Relaxed structures from a DFT study of an O vacancy near the interface of amorphous SiO2 on amorphous InGaZnO4 (model 2)

They can include metastable forms and reference structures, such as a clean host or a free molecule. Learned potentials proposed many of the starting structures, and made any amorphous part.

A reaction's end (Ga20H2In20O149Si35Zn20, charge +2), relaxed in HSE06:
246
Lattice="11 0 0 0 11 0 0 0 26.7144" pbc="T T T"
In 10.975 9.016 0.03
O 6.996 1.489 0.149
In 8.44 5.837 0.148
O 3.537 9.081 0.123
Zn 9.038 1.173 0.203
O 7.29 3.967 0.48
Zn 10.77 3.553 0.575
O 6.715 6.941 0.729
Zn 5.855 0.17 0.844
O 6.754 9.487 0.892
O 9.736 10.541 0.946
Ga 2.547 10.525 1.088
Zn 2.637 7.602 1.182
O 9.708 7.811 1.3
Zn 2.395 2.538 1.724
O 3.878 6.286 1.704
O 4.227 0.094 1.766
O 1.483 9.171 1.827
O 9.601 2.472 1.874
O 1.042 4.065 2.023
O 1.624 0.847 2.19
O 8.995 5.359 2.227
In 8.455 9.23 2.191
Zn 10.597 0.692 2.398
In 7.856 3.503 2.5
In 5.688 6.663 2.51
Zn 10.539 6.65 2.574
O 3.532 3.361 2.982
In 2.72 5.245 3.117
O 1.384 6.853 3.068
O 6.655 2.064 3.391
Ga 4.59 10.34 3.432
O 6.564 4.977 3.471
O 7.379 7.63 3.514
O 8.999 10.819 3.451
In 10.903 3.519 3.64
Ga 1.704 8.606 3.65
O 6.397 10.303 3.712
O 3.591 8.837 3.777
Zn 4.83 2.394 3.962
Ga 8.311 5.915 4.112
Ga 7.522 0.711 4.273
Zn 1.905 0.806 4.257
O 0.173 1.645 4.351
O 4.361 6.322 4.367
O 3.87 0.658 4.504
O 9.098 4.02 4.505
O 9.953 6.726 4.554
O 0.939 9.978 4.654
Zn 6.971 8.875 5.014
O 1.539 4.573 5.062
Ga 5.53 5.125 5.114
Zn 10.105 0.003 5.161
Ga 3.833 7.774 5.488
H 6.987 2.967 5.629
O 4.612 3.624 5.617
O 1.905 7.8 5.616
O 8.646 1.345 5.651
O 7.111 5.799 5.797
H 7.081 3.657 5.914
O 8.494 9.675 5.932
In 0.393 6.271 5.983
O 5.22 8.992 5.985
Ga 2.77 3.586 6.12
O 6.154 0.943 6.367
O 2.457 1.77 6.398
In 4.263 0.149 6.543
In 9.332 3.138 6.466
Ga 1.136 9.438 6.501
O 4.322 6.685 7.012
O 0.056 10.953 6.953
O 9.663 5.199 7.089
Zn 7.879 0.383 7.239
O 2.763 9.877 7.279
Ga 8.018 5.933 7.369
Ga 0.967 1.422 7.499
Zn 6.118 2.438 7.549
O 10.851 8.347 7.535
Ga 9.061 8.941 7.496
O 0.05 3.016 7.598
Zn 5.781 7.938 7.585
O 7.768 7.665 7.817
O 2.936 4.116 7.87
O 1.324 6.176 7.953
O 8.073 2.445 8.117
Ga 3.166 5.956 8.232
O 4.417 0.726 8.663
Zn 0.17 4.678 8.659
O 8.37 10.172 8.704
Zn 3.28 2.507 8.909
O 7.275 5.32 8.973
O 5.442 3.163 9.111
O 1.666 1.306 9.194
Ga 0.58 7.637 9.226
O 5.322 8.832 9.171
In 3.488 9.804 9.238
O 10.343 6.272 9.61
O 2.445 7.867 9.66
O 4.222 5.903 9.778
Ga 8.516 2.534 9.913
Ga 5.688 4.781 9.896
O 9.925 1.384 10.109
Ga 8.662 5.787 10.15
Zn 9.605 10.487 10.151
O 10.966 9.05 10.515
In 5.191 1.414 10.551
Ga 0.617 1.935 10.554
In 6.759 8.905 10.58
O 0.925 3.771 10.817
O 9.064 4.102 10.761
O 3.619 2.71 10.86
O 7.232 1.963 11.142
O 3.247 10.587 11.112
Ga 3.628 7.136 11.16
O 7.974 7.128 11.183
O 5.812 10.644 11.467
O 8.423 9.759 11.632
Ga 2.609 3.938 11.672
O 6.084 4.812 11.676
In 1.4 10.017 11.796
O 5.3 7.879 11.925
O 0.778 1.047 12.147
Zn 10.506 4.578 12.079
O 2.975 5.685 12.215
In 9.609 8.108 12.321
O 2.697 8.277 12.393
O 10.778 6.42 12.512
Zn 7.028 3.399 12.621
In 7.346 0.335 12.681
In 6.707 6.411 12.859
In 4.241 9.727 12.857
Zn 1.39 7.067 13.235
O 2.463 3.469 13.436
O 0.252 9.052 13.432
O 6.111 1.99 13.58
O 10.321 3.465 13.736
O 8.055 4.731 13.655
O 8.867 0.667 13.921
In 0.918 2.062 13.943
O 8.174 7.581 13.868
O 2.349 10.537 13.86
O 5.574 10.611 14.194
In 3.392 5.09 14.291
O 5.219 6.216 14.406
Si 1.076 9.894 14.59
Si 9.145 4.091 14.699
Si 5.542 1.116 14.832
O 0.084 0.101 15.066
O 2.098 6.537 15.084
Si 9.44 10.977 15.228
O 4.066 1.594 15.269
Si 8.122 8.1 15.41
O 8.961 9.459 15.397
O 8.315 3.015 15.561
O 3.972 8.242 15.584
Si 5.246 7.247 15.698
O 6.534 8.182 15.735
O 1.589 2.525 15.765
O 9.839 5.063 15.808
O 1.405 8.953 15.841
O 6.511 1.224 16.126
Si 2.481 7.783 16.083
Si 3.101 2.479 16.201
O 3.828 4.041 16.19
O 9.076 0.736 16.59
Si 7.922 1.857 16.607
O 8.731 7.207 16.576
O 5.071 6.257 16.956
Si 9.365 5.848 17.152
Si 4.632 4.789 17.463
O 2.554 7.51 17.648
O 3.135 2.021 17.724
O 5.908 3.94 17.87
O 8.257 5.032 17.978
O 7.901 2.406 18.115
O 10.534 6.236 18.187
O 0.729 0.846 18.435
Si 7.363 3.845 18.587
O 3.637 4.888 18.697
Si 1.99 1.827 18.843
Si 2.561 7.961 19.209
O 1.378 3.241 19.315
O 9.841 9.839 19.258
O 2.97 9.504 19.428
Si 10.838 0.1 19.58
Si 10.838 6.61 19.743
O 1.112 7.589 19.78
O 2.867 1.12 20.006
O 3.627 7.104 20.042
O 7.318 3.919 20.185
Si 3.779 5.517 20.194
O 9.925 1.191 20.376
O 0.108 5.215 20.535
O 9.671 7.49 20.451
Si 2.539 10.629 20.522
Si 9.269 9.051 20.6
O 0.944 10.531 20.628
Si 1.238 4.061 20.701
O 5.233 5.321 20.786
O 7.68 9.113 20.954
O 2.633 4.806 21.068
Si 6.444 4.494 21.419
Si 9.38 0.64 21.805
O 0.962 2.952 21.843
O 9.8 10.03 21.837
O 7.76 0.597 21.901
O 3.179 10.474 21.967
O 5.8 3.268 22.241
Si 7.235 10.07 22.213
O 7.288 5.48 22.342
O 5.648 9.926 22.317
O 10.028 1.547 22.969
Si 4.382 10.632 23.001
Si 0.435 2.311 23.212
O 4.82 1.13 23.394
O 9.588 5.028 23.444
O 8.775 7.44 23.374
Si 5.266 2.651 23.604
Si 8.231 5.92 23.568
O 7.839 9.786 23.704
O 1.374 1.27 24.052
O 3.931 3.398 24.197
O 0.413 3.497 24.297
O 0.933 6.018 24.271
Si 8.859 8.713 24.363
O 3.881 9.937 24.362
Si 10.754 4.934 24.52
O 6.44 2.835 24.725
O 3.211 7.369 24.788
O 10.307 9.186 24.823
O 7.574 5.71 24.998
Si 3.993 8.679 25.342
Si 2.048 6.402 25.369
O 5.571 8.329 25.426
Si 1.219 1.306 25.67
Si 3.468 3.57 25.725
O 8.163 8.267 25.795
O 2.746 4.999 25.927
O 10.243 4.977 26.086
O 10.805 1.854 26.251
O 2.394 2.4 26.285
Si 6.38 2.945 26.336
O 1.535 10.848 26.279
Si 6.728 8.268 26.508
O 1.291 7.2 26.558
O 4.781 3.232 26.667
